Relaxed crystal structures

Bi4CdSe7 (P-3m1), relaxed in optB86b-vdW:
{"group": "P-3m1", "cell": {"a": 4.154, "c": 22.38}, "sites": [["Bi", "2d", "1/3", "2/3", 0.1563], ["Bi", "2d", "1/3", "2/3", 0.4134], ["Cd", "1a", 0, 0, 0], ["Se", "1b", 0, 0, 0.5], ["Se", "2c", 0, 0, 0.2265], ["Se", "2d", "1/3", "2/3", 0.6574], ["Se", "2d", "1/3", "2/3", 0.9314]]}

PbBi4Te4S3 (P-3m1), relaxed in optB86b-vdW:
{"group": "P-3m1", "cell": {"a": 4.26, "c": 23.453}, "sites": [["Bi", "2d", "1/3", "2/3", 0.1465], ["Bi", "2d", "1/3", "2/3", 0.4261], ["Pb", "1a", 0, 0, 0], ["S", "1b", 0, 0, 0.5], ["Te", "2c", 0, 0, 0.2231], ["Te", "2d", "1/3", "2/3", 0.6508], ["S", "2d", "1/3", "2/3", 0.9279]]}

KLa5Bi4Te2 (P-3m1), relaxed in optB86b-vdW:
{"group": "P-3m1", "cell": {"a": 4.665, "c": 23.358}, "sites": [["K", "1a", 0, 0, 0], ["Te", "2d", "1/3", "2/3", 0.9034], ["La", "2d", "1/3", "2/3", 0.1718], ["Bi", "2c", 0, 0, 0.2548], ["La", "2d", "1/3", "2/3", 0.6635], ["Bi", "2d", "1/3", "2/3", 0.4183], ["La", "1b", 0, 0, 0.5]]}

KAc5Bi4S2 (P-3m1), relaxed in optB86b-vdW:
{"group": "P-3m1", "cell": {"a": 4.704, "c": 22.982}, "sites": [["K", "1a", 0, 0, 0], ["S", "2d", "1/3", "2/3", 0.9149], ["Ac", "2d", "1/3", "2/3", 0.1456], ["Bi", "2c", 0, 0, 0.2351], ["Ac", "2d", "1/3", "2/3", 0.6768], ["Bi", "2d", "1/3", "2/3", 0.4117], ["Ac", "1b", 0, 0, 0.5]]}

BaAc2Bi2S (P-3m1), relaxed in optB86b-vdW:
{"group": "P-3m1", "cell": {"a": 4.745, "c": 22.992}, "sites": [["Ac", "1a", 0, 0, 0], ["S", "2d", "1/3", "2/3", 0.938], ["Ba", "2d", "1/3", "2/3", 0.1501], ["Bi", "2c", 0, 0, 0.2376], ["Ac", "2d", "1/3", "2/3", 0.676], ["Bi", "2d", "1/3", "2/3", 0.4125], ["Ac", "1b", 0, 0, 0.5]]}

CsAc5Bi4S2 (P-3m1), relaxed in optB86b-vdW:
{"group": "P-3m1", "cell": {"a": 4.717, "c": 23.776}, "sites": [["Cs", "1a", 0, 0, 0], ["S", "2d", "1/3", "2/3", 0.9001], ["Ac", "2d", "1/3", "2/3", 0.1583], ["Bi", "2c", 0, 0, 0.2446], ["Ac", "2d", "1/3", "2/3", 0.6704], ["Bi", "2d", "1/3", "2/3", 0.4148], ["Ac", "1b", 0, 0, 0.5]]}

CsLaAc4Bi4S2 (P-3m1), relaxed in optB86b-vdW:
{"group": "P-3m1", "cell": {"a": 4.687, "c": 23.656}, "sites": [["Cs", "1a", 0, 0, 0], ["S", "2d", "1/3", "2/3", 0.8992], ["Ac", "2d", "1/3", "2/3", 0.1602], ["Bi", "2c", 0, 0, 0.2475], ["Ac", "2d", "1/3", "2/3", 0.6666], ["Bi", "2d", "1/3", "2/3", 0.4201], ["La", "1b", 0, 0, 0.5]]}

BaBi4Te4Se3 (P-3m1), relaxed in optB86b-vdW:
{"group": "P-3m1", "cell": {"a": 4.379, "c": 24.018}, "sites": [["Bi", "2d", "1/3", "2/3", 0.1605], ["Bi", "2d", "1/3", "2/3", 0.4242], ["Ba", "1a", 0, 0, 0], ["Se", "1b", 0, 0, 0.5], ["Te", "2c", 0, 0, 0.2331], ["Te", "2d", "1/3", "2/3", 0.6486], ["Se", "2d", "1/3", "2/3", 0.9172]]}
